Relaxed structures from a DFT study of an O vacancy holding one H in amorphous In-Hf oxide (In:Hf = 5:1)

They can include metastable forms and reference structures, such as a clean host or a free molecule. Learned potentials proposed many of the starting structures, and made any amorphous part.

A periodic cell (Hf10In50O95), relaxed in r2SCAN:
155
Lattice="12.5342 0 0 0 12.5342 0 0 0 12.5342" pbc="T T T"
O 3.308 6.462 0.001
In 8.279 7.845 0.144
O 11.78 4.954 0.252
In 11.551 9.305 0.285
Hf 5.416 9.825 0.26
O 12.356 11.296 0.267
O 10.473 7.4 0.367
O 9.175 0.304 0.484
In 1.617 5.028 0.587
In 5.268 0.52 0.777
O 0.961 8.594 0.807
O 3.918 11.277 0.945
O 8.231 5.93 1.01
O 1.337 0.561 1.143
O 4.126 2.213 1.335
In 8.21 11.284 1.312
O 5.756 8.113 1.376
O 10.379 3.036 1.459
In 8.552 1.929 1.72
O 8.429 9.226 1.756
In 4.132 6.833 1.909
In 11.118 5.963 1.965
O 6.865 0.494 2.108
O 0.951 3.337 2.07
In 5.213 3.834 2.105
O 3.267 4.866 2.091
O 7.306 3.563 2.341
O 0.791 6.244 2.335
Hf 0.004 11.82 2.315
O 11.581 9.927 2.427
O 10.92 0.386 2.621
In 2.41 1.716 2.573
O 5.659 10.438 2.614
In 11.791 2.289 2.745
Hf 0.823 8.533 2.795
O 1.56 10.517 2.833
Hf 7.997 5.394 2.914
O 5.725 5.777 2.913
O 2.957 8.226 2.957
In 3.588 10.887 3.137
O 11.352 7.618 3.292
O 9.931 4.957 3.366
In 6.519 8.61 3.367
In 9.767 9.181 3.447
O 8.731 11.231 3.441
In 1.761 4.756 3.571
O 3.751 0.411 3.731
O 0.825 0.641 3.684
O 8.662 1.701 3.814
O 8.177 7.385 3.817
In 6.7 11.876 3.896
O 2.569 2.953 4.359
O 5.25 3.293 4.392
In 9.773 0.189 4.559
O 11.598 2.22 4.832
O 7.317 5.006 4.926
O 5.261 7.707 4.89
O 0.986 8.35 4.891
In 7.281 2.749 5.024
In 5.174 5.431 5.027
O 3.023 5.844 5.062
In 3.095 8.073 5.125
O 6.912 10.069 5.055
O 11.459 11.621 5.096
O 6.125 0.845 5.159
O 0.278 4.944 5.201
In 11.941 6.908 5.17
O 3.776 10.246 5.167
Hf 4.071 1.799 5.271
In 10.685 3.967 5.509
O 9.998 9.176 5.492
Hf 0.171 0.581 5.669
O 10.178 6.02 5.885
In 8.176 6.608 5.927
O 8.99 3.034 6.132
O 2.087 1.013 6.199
In 2.008 4.506 6.476
In 5.59 9.215 6.497
In 11.773 9.91 6.521
In 2.982 11.498 6.613
O 8.62 12.342 6.585
In 8.433 10.121 6.7
O 0.88 11.306 6.773
O 3.672 3.229 6.852
O 4.37 0.559 7.027
O 5.35 5.519 7.138
O 11.882 7.689 7.071
O 7.457 8.181 7.059
In 6.52 0.325 7.234
O 6.678 2.535 7.243
O 3.716 8.49 7.184
O 11.568 1 7.333
O 10.795 4.095 7.722
O 6.489 10.702 7.783
O 10.179 10.463 7.869
O 8.387 5.775 8.001
O 2.077 5.95 7.992
In 10.527 6.16 8.037
In 2.568 1.8 8.118
O 1.177 3.413 8.113
In 8.572 3.554 8.09
In 5.338 3.735 8.325
In 4.048 6.671 8.297
In 9.95 0.028 8.361
In 0.824 7.692 8.555
O 12.491 9.579 8.636
In 11.789 2.554 8.715
O 3.085 11.342 8.712
O 9.589 1.991 9.235
In 7.628 7.491 9.155
In 0.916 11.366 9.224
O 12.211 6.061 9.295
O 6.495 0.287 9.357
O 1.057 0.986 9.411
O 5.424 7.854 9.411
O 8.391 9.49 9.411
O 4.104 2.312 9.463
O 2.583 7.865 9.644
O 9.957 7.473 9.68
In 3.826 9.55 9.671
O 7.132 3.603 9.77
In 1.399 4.777 9.807
Hf 10.537 9.511 9.771
O 4.308 5.083 9.874
O 11.398 11.634 9.857
In 4.496 0.284 10.065
Hf 7.201 10.85 10.261
O 8.747 12.186 10.295
O 12.309 3.482 10.533
In 7.71 1.608 10.559
O 5.127 10.851 10.606
O 12.009 8.41 10.902
O 1.911 10.217 10.883
O 9.857 4.966 11.008
O 7.222 6.638 11.082
Hf 11.35 6.419 11.166
In 5.051 6.617 11.28
In 1.142 1.764 11.447
In 4.373 3.286 11.412
O 0.958 6.169 11.422
O 2.945 0.595 11.452
O 5.71 1.608 11.578
O 2.275 3.6 11.578
In 7.713 4.685 11.676
In 2.007 8.059 11.67
O 7.049 9.25 11.694
O 9.958 10.088 11.686
In 10.636 12.226 11.713
O 4.122 8.729 11.761
O 11.65 1.513 11.931
Hf 10.709 3.344 12.02
O 8.604 2.799 12.099
O 6.633 11.537 12.436
O 5.628 4.618 12.458
In 2.069 11.494 12.471

A periodic cell (HHf10In50O94, charge +1), relaxed in r2SCAN:
155
Lattice="12.5342 0 0 0 12.5342 0 0 0 12.5342" pbc="T T T"
O 3.573 9.42 0.043
In 2.279 11.329 0.02
In 11.589 9.238 0.199
O 12.486 11.184 0.203
O 11.737 4.99 0.283
O 10.413 7.422 0.377
In 8.062 7.78 0.363
In 8.209 11.014 0.35
In 1.552 5.053 0.61
Hf 5.304 10.012 0.589
O 0.86 8.401 0.775
In 5.439 0.694 0.977
O 1.348 0.529 1.091
O 8.277 5.83 1.107
O 4.001 2.365 1.215
O 3.984 11.675 1.246
O 5.903 8.097 1.368
O 10.312 3.035 1.519
In 8.815 1.533 1.651
O 7.451 12.356 1.729
O 10.804 0.317 1.946
In 4.219 6.881 1.915
O 8.429 9.358 1.904
O 0.961 3.34 2.032
In 11.096 5.933 2.009
In 5.179 3.84 2.139
O 3.252 4.977 2.056
Hf 12.477 11.754 2.225
O 0.783 6.198 2.364
O 11.603 9.862 2.401
In 2.4 1.712 2.534
In 11.816 2.197 2.596
O 7.319 3.363 2.566
O 1.589 10.484 2.645
H 5.62 1.014 2.747
O 5.576 10.394 2.682
Hf 0.876 8.471 2.769
O 5.761 5.744 2.95
Hf 7.997 5.256 2.968
O 2.946 8.146 3.004
In 3.544 10.97 3.228
O 11.421 7.526 3.352
In 6.654 8.673 3.364
In 9.878 8.98 3.378
O 0.619 0.69 3.526
O 9.945 4.909 3.455
In 1.789 4.776 3.603
In 6.828 12.071 3.715
O 8.403 1.116 3.779
O 8.237 7.317 3.786
O 3.426 0.406 3.975
O 2.482 2.956 4.354
O 5.136 3.338 4.405
O 11.432 2.241 4.693
In 7.168 2.704 4.818
O 7.226 10.266 4.837
O 5.323 7.779 4.876
O 0.995 8.352 4.909
O 7.319 4.956 4.993
O 11.079 11.89 5.03
In 5.177 5.451 5.092
O 3.032 5.866 5.138
O 6.054 0.853 5.153
In 3.111 8.089 5.171
O 3.855 10.228 5.203
In 9.711 0.874 5.347
Hf 3.979 1.86 5.345
O 0.288 4.937 5.274
In 12.019 6.92 5.298
In 10.681 4.037 5.441
O 10.144 9.22 5.386
Hf 0.1 0.57 5.53
O 0.873 11.232 5.812
O 8.99 2.816 5.929
O 10.208 6.043 5.923
In 8.195 6.61 5.886
O 1.914 1.124 6.313
In 5.663 9.288 6.39
In 11.934 9.872 6.449
In 2.836 11.625 6.401
In 2 4.492 6.585
In 8.58 10.124 6.559
O 8.567 12.348 6.804
O 3.641 3.199 6.944
O 7.513 8.231 6.922
O 4.329 0.545 6.974
In 6.444 0.369 7.25
O 6.682 2.56 7.226
O 5.295 5.515 7.198
O 11.816 7.748 7.196
O 11.462 0.945 7.285
O 3.813 8.571 7.261
O 10.663 3.979 7.689
O 6.57 10.7 7.673
O 8.35 5.643 7.903
O 10.286 10.262 7.894
In 8.522 3.414 8.042
O 2.009 5.99 8.064
In 10.479 6.104 8.07
O 0.84 9.768 8.149
O 1.188 3.366 8.203
In 2.538 1.623 8.286
In 5.293 3.682 8.382
In 3.985 6.678 8.361
O 2.631 11.796 8.486
In 9.935 12.443 8.476
In 11.793 2.509 8.747
In 0.679 7.781 8.768
In 7.547 7.15 9.139
In 3.184 9.802 9.091
O 9.502 1.844 9.297
O 12.138 6.046 9.326
O 6.596 0.265 9.407
O 8.053 9.116 9.442
In 0.749 11.474 9.446
O 4.138 2.169 9.546
O 5.488 7.549 9.518
O 0.808 1.087 9.596
O 9.809 7.398 9.688
O 2.616 7.892 9.705
O 7.156 3.586 9.787
In 1.33 4.768 9.853
O 4.23 4.916 9.907
Hf 10.011 9.567 9.85
Hf 6.851 10.639 9.869
O 4.815 10.684 9.905
O 8.73 11.403 9.898
O 11.289 11.521 9.949
In 4.69 0.247 10.39
O 12.149 3.586 10.526
In 7.769 1.57 10.688
O 11.8 8.538 10.655
O 1.8 10.255 10.808
O 9.813 5.003 11.018
In 5.132 6.351 11.244
Hf 11.238 6.453 11.162
O 7.268 6.614 11.236
O 2.915 0.464 11.415
O 0.948 6.244 11.445
In 4.299 3.234 11.493
In 1.208 1.704 11.645
O 2.192 3.606 11.613
O 5.803 1.719 11.714
In 7.714 4.637 11.726
In 2.14 8.111 11.72
O 7.064 9.461 11.947
O 9.904 10.162 11.917
In 10.869 12.283 11.875
O 11.7 1.609 12.047
Hf 10.694 3.406 12.032
O 6.024 11.632 12.004
O 8.92 0.356 12.202
O 8.636 2.855 12.182
O 5.633 4.574 12.509
O 3.505 6.647 12.473

A periodic cell (HHf10In50O94, charge +1), relaxed in HSE06:
155
Lattice="12.5342 0 0 0 12.5342 0 0 0 12.5342" pbc="T T T"
O 3.575 9.446 0.039
In 2.305 11.328 0.004
In 11.608 9.232 0.193
O 12.493 11.18 0.189
O 11.733 4.97 0.299
In 8.23 10.995 0.34
O 10.442 7.414 0.394
In 8.024 7.78 0.395
In 1.513 5.011 0.625
Hf 5.307 10.026 0.603
O 0.877 8.396 0.77
In 5.444 0.698 0.967
O 1.371 0.51 1.089
O 8.254 5.845 1.118
O 4.012 2.368 1.23
O 3.994 11.684 1.247
O 5.906 8.121 1.41
O 10.315 2.985 1.519
In 8.882 1.444 1.638
O 7.476 12.324 1.723
O 10.828 0.304 1.942
In 4.22 6.883 1.907
O 8.455 9.35 1.906
O 0.953 3.324 2.04
O 3.229 4.987 2.028
In 11.104 5.949 2.013
In 5.168 3.855 2.14
Hf 12.505 11.749 2.204
O 0.768 6.177 2.374
O 11.623 9.857 2.388
In 2.401 1.714 2.525
In 11.819 2.192 2.618
O 7.278 3.416 2.609
H 5.664 1.039 2.721
O 5.57 10.413 2.697
O 1.603 10.477 2.659
Hf 0.888 8.467 2.77
Hf 7.983 5.288 2.986
O 5.722 5.756 2.962
O 2.947 8.121 2.999
In 3.549 10.992 3.23
O 9.94 4.929 3.437
O 11.43 7.532 3.366
In 6.652 8.699 3.388
In 9.901 8.986 3.372
O 0.608 0.687 3.526
In 1.804 4.777 3.608
In 6.833 12.086 3.704
O 8.403 1.127 3.752
O 8.226 7.341 3.8
O 3.436 0.419 3.951
O 2.491 2.953 4.326
O 5.128 3.355 4.426
O 11.419 2.264 4.7
In 7.156 2.723 4.774
O 7.225 10.296 4.83
O 5.319 7.807 4.891
O 1.017 8.325 4.9
O 7.307 4.997 5.007
O 11.034 11.944 5.027
O 6.072 0.874 5.141
In 5.17 5.456 5.101
O 3.032 5.867 5.145
In 3.122 8.095 5.161
O 3.819 10.234 5.201
In 9.676 0.904 5.345
Hf 3.972 1.863 5.337
O 0.306 4.938 5.286
In 12.042 6.908 5.296
In 10.659 4.048 5.436
O 10.155 9.262 5.371
Hf 0.066 0.566 5.531
O 0.821 11.229 5.84
O 8.959 2.838 5.907
O 10.217 6.049 5.923
In 8.209 6.631 5.893
O 1.904 1.109 6.304
In 5.663 9.287 6.41
In 2.803 11.624 6.386
In 11.92 9.848 6.486
In 8.58 10.144 6.531
In 2.002 4.512 6.608
O 8.557 12.361 6.801
O 4.324 0.529 6.942
O 3.612 3.187 6.943
O 7.527 8.259 6.898
In 6.433 0.382 7.241
O 5.246 5.493 7.199
O 11.837 7.723 7.191
O 11.452 0.955 7.3
O 6.673 2.561 7.254
O 3.821 8.575 7.27
O 10.64 3.977 7.682
O 6.567 10.71 7.666
O 8.356 5.663 7.905
O 10.262 10.257 7.888
In 8.505 3.419 8.04
O 2.019 5.978 8.104
In 10.487 6.098 8.07
O 1.179 3.37 8.207
O 0.792 9.755 8.171
In 2.529 1.623 8.268
In 5.276 3.672 8.38
In 3.983 6.684 8.363
O 2.618 11.762 8.456
In 9.922 12.443 8.468
In 11.789 2.513 8.732
In 0.672 7.78 8.792
In 3.187 9.808 9.105
In 7.569 7.141 9.168
O 9.478 1.835 9.277
O 12.135 6.05 9.338
O 6.603 0.27 9.404
In 0.75 11.471 9.437
O 4.126 2.148 9.532
O 5.506 7.497 9.508
O 8.043 9.106 9.463
O 0.826 1.079 9.583
O 9.813 7.391 9.683
O 2.608 7.909 9.712
O 7.17 3.594 9.795
Hf 10.005 9.566 9.848
Hf 6.853 10.652 9.846
In 1.302 4.754 9.865
O 4.252 4.88 9.917
O 4.821 10.694 9.892
O 8.738 11.389 9.888
O 11.29 11.523 9.928
In 4.702 0.25 10.391
O 12.119 3.579 10.507
In 7.766 1.586 10.677
O 11.794 8.527 10.661
O 1.805 10.272 10.799
O 9.811 5.005 11.057
In 5.154 6.312 11.227
Hf 11.233 6.45 11.178
O 7.273 6.603 11.253
O 2.928 0.459 11.411
In 4.295 3.228 11.485
O 0.966 6.219 11.464
In 1.22 1.679 11.627
O 2.182 3.583 11.612
O 5.793 1.715 11.705
In 7.723 4.629 11.746
In 2.171 8.095 11.736
In 10.887 12.272 11.849
O 9.924 10.158 11.912
O 11.72 1.595 12.028
Hf 10.694 3.389 12.038
O 7.066 9.463 11.975
O 6.021 11.633 12.005
O 8.944 0.335 12.192
O 8.64 2.841 12.175
O 5.639 4.551 12.504
O 3.572 6.685 12.458

A periodic cell (HHf10In50O94, charge +1), relaxed in r2SCAN:
155
Lattice="12.5342 0 0 0 12.5342 0 0 0 12.5342" pbc="T T T"
In 8.393 7.678 0.15
In 11.618 9.256 0.153
In 2.345 11.15 0.169
O 12.363 11.246 0.167
O 11.745 4.89 0.306
O 10.582 7.352 0.262
O 8.934 0.093 0.409
Hf 5.417 9.919 0.503
In 5.058 0.626 0.578
In 1.541 4.92 0.632
In 8.298 10.76 0.709
O 0.906 8.495 0.756
O 1.447 0.495 1.073
O 8.333 5.797 1.073
O 3.959 2.348 1.242
O 4.13 11.397 1.395
O 10.223 3.001 1.483
O 5.726 8.221 1.613
In 8.467 1.776 1.656
O 8.799 9.008 1.748
O 6.523 0.967 1.943
In 11.113 5.939 1.996
In 4.186 6.842 1.988
O 6.675 10.643 2.034
O 0.879 3.328 2.073
In 5.22 3.774 2.128
O 3.218 4.916 2.075
O 10.928 0.351 2.199
Hf 12.52 11.795 2.19
O 0.773 6.226 2.297
O 11.669 9.916 2.431
O 1.698 10.502 2.544
In 2.332 1.809 2.594
O 7.359 3.486 2.636
In 11.705 2.215 2.657
Hf 0.853 8.481 2.772
O 5.747 5.721 2.925
Hf 8.009 5.408 2.985
O 2.878 8.08 3.04
O 11.39 7.573 3.28
O 9.953 4.934 3.445
In 6.785 8.822 3.352
In 3.531 11.076 3.407
In 9.918 9.175 3.491
O 0.696 0.68 3.579
In 1.736 4.867 3.621
In 6.805 12.17 3.574
O 8.43 1.051 3.716
O 3.495 0.58 3.873
O 8.192 7.327 3.873
H 5.373 10.942 3.962
O 8.064 10.299 4.337
O 5.082 3.388 4.368
O 2.376 3.067 4.479
O 11.453 2.261 4.753
In 7.166 2.771 4.783
O 5.356 7.905 4.853
O 0.921 8.421 4.909
O 6.037 0.982 5.046
O 7.287 4.976 5.005
In 5.154 5.477 5.052
O 3.025 5.931 5.142
In 3.028 8.114 5.199
O 11.093 11.872 5.195
In 9.716 0.883 5.285
Hf 3.971 1.906 5.346
O 0.224 5.092 5.255
In 11.835 7.11 5.304
O 3.618 10.184 5.326
In 10.693 4.107 5.416
O 10.352 9.067 5.487
Hf 0.12 0.59 5.559
O 9.004 2.85 5.853
O 10.136 6.091 5.939
O 0.921 11.283 5.903
In 8.11 6.613 5.955
O 1.954 1.112 6.326
In 8.63 10.184 6.429
In 1.934 4.539 6.526
In 5.572 9.155 6.544
In 11.986 9.954 6.521
In 2.845 11.613 6.606
O 8.638 12.453 6.831
O 4.346 0.569 6.941
O 3.604 3.275 6.943
O 7.53 8.272 7.012
O 6.62 10.805 6.953
In 6.478 0.384 7.077
O 6.683 2.605 7.162
O 5.316 5.556 7.159
O 11.821 7.783 7.301
O 3.747 8.511 7.345
O 11.584 0.961 7.394
O 10.652 4.045 7.64
O 10.25 10.339 7.897
In 8.517 3.485 7.956
O 8.336 5.711 7.962
O 1.079 3.415 8.15
O 2.026 5.962 8.089
In 10.481 6.14 8.067
In 2.431 1.781 8.234
O 0.888 9.827 8.21
In 5.291 3.701 8.316
In 3.995 6.632 8.383
In 9.959 12.498 8.492
O 2.804 11.799 8.701
In 11.708 2.582 8.772
In 0.725 7.788 8.792
In 7.584 7.363 9.14
O 6.486 0.225 9.21
O 9.539 1.973 9.211
O 12.165 6.026 9.307
In 3.271 9.738 9.3
O 4.035 2.21 9.461
O 5.504 7.542 9.524
O 8.178 9.427 9.46
In 0.775 11.498 9.523
O 5.086 10.576 9.632
O 0.924 1.091 9.68
O 7.13 3.594 9.71
O 9.783 7.412 9.706
In 1.357 4.728 9.842
O 2.622 7.84 9.771
Hf 10.208 9.463 9.801
O 4.247 4.92 9.902
O 11.279 11.485 9.946
In 4.508 0.187 9.966
Hf 6.989 10.854 10.211
O 8.683 12.085 10.27
In 7.67 1.563 10.472
O 12.113 3.662 10.539
O 11.912 8.449 10.598
O 1.798 10.284 10.87
O 9.799 4.939 11.055
In 5.201 6.341 11.25
Hf 11.337 6.267 11.16
O 7.333 6.585 11.184
O 5.736 1.698 11.447
In 4.316 3.244 11.4
O 1.001 6.141 11.483
O 3.214 0.327 11.62
O 2.192 3.496 11.603
In 1.281 1.543 11.724
In 7.731 4.561 11.653
In 2.184 7.981 11.788
O 9.871 10.034 11.781
In 10.641 12.258 11.832
O 11.664 1.521 11.941
O 6.11 11.582 11.942
Hf 10.671 3.299 12.038
O 7.155 9.36 11.952
O 8.602 2.675 12.058
O 3.688 9.365 12.327
O 5.689 4.516 12.475
O 3.596 6.583 12.507

A periodic cell (HHf10In50O94, charge +1), relaxed in HSE06:
155
Lattice="12.5342 0 0 0 12.5342 0 0 0 12.5342" pbc="T T T"
O 3.41 6.488 0.067
In 8.438 7.675 0.135
In 11.66 9.251 0.213
O 12.382 11.268 0.242
O 11.737 4.879 0.294
O 10.613 7.349 0.294
In 2.153 11.328 0.321
O 8.942 0.091 0.37
Hf 5.432 9.883 0.421
In 4.942 0.608 0.583
In 1.604 4.995 0.633
O 0.988 8.541 0.79
In 8.431 10.755 0.807
O 1.318 0.612 1.147
O 8.272 5.809 1.063
O 3.943 2.347 1.302
O 4.04 11.203 1.283
O 10.178 2.97 1.465
In 8.41 1.768 1.626
O 5.63 8.266 1.666
O 8.856 8.965 1.69
O 6.487 0.881 1.869
O 6.681 10.681 1.917
In 11.158 5.936 1.99
In 4.148 6.822 2.026
O 0.837 3.379 2.138
In 5.181 3.778 2.172
O 3.216 4.885 2.154
O 10.865 0.387 2.265
O 0.799 6.245 2.295
Hf 12.434 11.825 2.3
O 11.646 9.91 2.457
In 2.278 1.859 2.638
O 7.309 3.481 2.638
O 1.661 10.561 2.57
In 11.667 2.252 2.67
Hf 0.875 8.496 2.813
O 5.726 5.729 2.942
Hf 7.977 5.421 2.977
O 2.905 8.124 3.059
O 11.414 7.556 3.297
O 9.942 4.955 3.398
In 6.687 8.849 3.42
In 3.495 11.084 3.44
In 9.889 9.08 3.485
In 1.713 4.869 3.647
In 6.777 12.143 3.567
O 0.669 0.677 3.655
O 8.366 1.05 3.702
O 3.488 0.601 3.817
O 8.167 7.357 3.847
H 5.328 10.85 3.815
O 8.138 10.29 4.16
O 5.049 3.388 4.407
O 2.336 3.061 4.543
O 11.417 2.298 4.761
In 7.113 2.773 4.786
O 0.97 8.392 4.907
O 5.982 0.98 5.025
O 7.285 5.016 5.005
O 5.41 7.956 4.951
In 5.143 5.475 5.064
O 3.025 5.926 5.142
In 9.689 0.921 5.249
In 3.113 8.142 5.219
O 11.089 11.93 5.214
O 0.212 5.097 5.264
In 11.878 7.113 5.313
O 3.513 10.245 5.346
Hf 3.939 1.855 5.371
In 10.634 4.152 5.377
O 10.351 9.125 5.481
Hf 0.115 0.609 5.632
O 8.959 2.881 5.814
O 10.121 6.145 5.906
In 8.09 6.676 5.946
O 0.879 11.317 6.126
In 8.65 10.261 6.305
O 6.619 10.896 6.339
O 1.982 1.062 6.38
In 1.928 4.521 6.515
In 11.921 9.985 6.6
In 5.628 9.199 6.799
In 2.847 11.518 6.804
O 8.65 12.49 6.831
O 4.317 0.529 6.992
O 3.576 3.249 6.97
O 7.601 8.347 7.043
In 6.453 0.34 7.053
O 5.304 5.477 7.149
O 6.662 2.581 7.169
O 11.835 7.772 7.287
O 3.765 8.396 7.272
O 11.563 1.049 7.417
O 10.578 4.11 7.592
In 8.462 3.526 7.916
O 10.204 10.395 7.897
O 8.328 5.774 7.96
In 10.471 6.191 8.044
O 2.01 5.918 8.091
In 2.413 1.835 8.248
O 1.035 3.409 8.159
In 5.275 3.686 8.326
In 3.981 6.564 8.327
O 0.618 9.81 8.36
In 9.998 12.518 8.483
In 11.607 2.688 8.712
In 0.782 7.767 8.745
O 5.673 10.118 8.89
O 3.108 11.404 8.923
O 6.419 0.203 9.199
O 9.486 2.016 9.159
In 7.612 7.42 9.16
O 12.158 6.03 9.289
O 5.505 7.456 9.437
O 4.016 2.242 9.491
O 8.314 9.413 9.541
O 1.143 0.895 9.705
O 7.094 3.618 9.699
O 9.861 7.418 9.737
O 2.623 7.857 9.731
In 3.886 9.505 9.682
In 0.988 11.314 9.697
In 1.317 4.735 9.849
Hf 10.332 9.494 9.807
O 4.23 4.958 9.931
O 11.387 11.498 9.96
In 4.476 0.261 10.067
Hf 7.053 10.849 10.153
O 8.691 12.132 10.217
In 7.643 1.604 10.424
O 12.095 3.609 10.507
O 11.976 8.443 10.684
O 9.771 4.97 11.079
Hf 11.335 6.312 11.146
O 7.286 6.695 11.215
O 2.054 10.176 11.156
In 5.087 6.507 11.289
In 4.323 3.314 11.399
O 5.705 1.69 11.479
O 0.965 6.154 11.465
O 5.537 11.44 11.496
O 2.181 3.534 11.616
In 7.676 4.627 11.644
O 3.127 0.431 11.73
In 1.232 1.617 11.702
O 4.354 8.757 11.679
In 2.166 7.991 11.757
O 9.974 10.074 11.791
In 10.669 12.257 11.799
O 11.641 1.535 11.921
O 8.543 2.713 12.034
Hf 10.628 3.322 12.036
O 7.233 9.591 11.958
O 5.647 4.603 12.46

A periodic cell (HHf10In50O94, charge +1), relaxed in r2SCAN:
155
Lattice="12.5342 0 0 0 12.5342 0 0 0 12.5342" pbc="T T T"
O 11.749 4.957 0.245
In 8.167 7.715 0.21
In 11.544 9.273 0.223
In 2.231 11.267 0.202
O 10.414 7.407 0.316
O 3.437 9.267 0.327
Hf 5.249 9.966 0.333
O 12.275 11.256 0.276
O 9.063 0.153 0.375
In 8.226 10.868 0.516
In 1.563 5.031 0.579
In 5.229 0.698 0.666
O 0.747 8.343 0.79
O 1.323 0.549 1.085
O 8.249 5.799 1.054
O 5.791 8.075 1.192
O 4.089 11.581 1.213
O 4.061 2.355 1.278
O 10.297 3.077 1.485
In 8.681 1.719 1.754
In 4.077 6.925 1.809
O 8.457 9.215 1.791
O 6.796 0.739 1.939
O 0.942 3.352 2.029
O 3.256 4.966 2.036
In 11.152 5.934 1.976
In 5.223 3.901 2.098
O 10.869 0.457 2.32
O 0.797 6.198 2.335
Hf 12.428 11.826 2.262
In 2.381 1.736 2.519
O 11.597 9.93 2.487
O 1.654 10.525 2.512
O 7.352 3.458 2.607
In 11.787 2.287 2.679
Hf 0.859 8.527 2.768
O 5.771 10.389 2.78
O 5.755 5.857 2.886
Hf 8.053 5.334 2.963
O 2.912 8.143 3.037
In 6.465 8.386 3.181
In 3.624 10.96 3.231
O 11.383 7.563 3.26
O 9.979 4.934 3.435
In 9.832 9.064 3.406
O 0.715 0.681 3.6
In 1.77 4.801 3.59
In 6.842 12.181 3.649
O 3.598 0.48 3.8
O 8.201 7.366 3.822
O 8.452 1.149 3.859
O 2.443 2.966 4.35
O 8.282 10.635 4.301
O 5.124 3.366 4.364
H 7.501 10.09 4.537
O 11.469 2.253 4.771
In 7.181 2.75 4.825
O 5.319 7.736 4.883
O 0.941 8.399 4.908
O 7.3 4.972 4.96
In 5.141 5.473 5.036
O 6.03 0.898 5.097
O 2.996 5.875 5.125
O 0.228 5.035 5.241
In 3.083 8.099 5.185
O 3.796 10.235 5.207
O 11.104 11.826 5.218
Hf 3.953 1.87 5.283
In 11.857 7.052 5.267
In 9.728 0.847 5.431
O 10.327 9.041 5.422
Hf 0.14 0.562 5.542
In 10.698 4.07 5.466
O 10.128 6.06 5.922
O 0.981 11.254 5.852
O 9.004 2.826 5.957
In 8.102 6.582 5.961
O 1.956 1.08 6.311
In 5.709 9.363 6.39
In 12.005 9.93 6.439
In 1.92 4.587 6.541
In 8.764 10.061 6.512
In 2.888 11.533 6.602
O 3.581 3.27 6.882
O 8.453 12.254 6.903
O 4.308 0.562 6.953
O 7.605 8.277 7.023
In 6.398 0.415 7.194
O 6.674 2.57 7.177
O 5.348 5.512 7.154
O 11.843 7.718 7.249
O 3.857 8.447 7.197
O 11.421 0.967 7.295
O 10.651 4.045 7.687
O 10.314 10.334 7.901
In 8.524 3.478 8.03
O 8.321 5.71 7.978
O 1.051 3.437 8.122
O 2.031 5.98 8.118
In 10.477 6.15 8.065
In 2.431 1.836 8.179
O 0.702 9.826 8.172
In 5.287 3.685 8.31
In 4.024 6.615 8.336
O 5.796 10.35 8.323
In 9.926 12.445 8.532
In 11.703 2.52 8.729
In 0.779 7.808 8.731
O 2.993 11.48 8.729
In 7.576 7.406 9.139
O 9.531 1.913 9.242
In 3.951 9.559 9.174
O 6.321 0.197 9.303
O 12.135 6.063 9.328
O 4.012 2.231 9.444
O 8.225 9.446 9.428
O 0.932 0.993 9.525
In 0.92 11.364 9.542
O 5.428 7.682 9.554
O 7.133 3.522 9.732
O 9.793 7.436 9.704
O 2.67 7.983 9.699
In 1.276 4.762 9.842
Hf 10.24 9.487 9.825
O 4.327 4.944 9.863
O 11.326 11.491 9.941
In 4.353 0.183 10.056
Hf 6.879 10.766 10.114
O 8.573 12.021 10.225
O 12.172 3.518 10.518
In 7.659 1.494 10.556
O 11.884 8.477 10.664
O 4.817 10.559 10.813
O 9.819 4.954 11.008
O 7.287 6.562 11.121
O 1.671 10.217 11.071
Hf 11.281 6.403 11.171
In 5.163 6.369 11.254
In 4.291 3.263 11.386
O 0.947 6.227 11.431
O 2.956 0.444 11.544
O 5.672 1.674 11.452
In 1.184 1.64 11.613
O 2.19 3.57 11.578
In 7.73 4.562 11.632
In 2.068 8.145 11.708
O 7.087 9.354 11.849
O 9.847 10.073 11.786
In 10.712 12.257 11.793
O 11.647 1.54 11.973
Hf 10.674 3.34 12.015
O 8.613 2.694 12.079
O 6.445 11.658 12.239
O 3.443 6.568 12.374
O 5.663 4.532 12.457
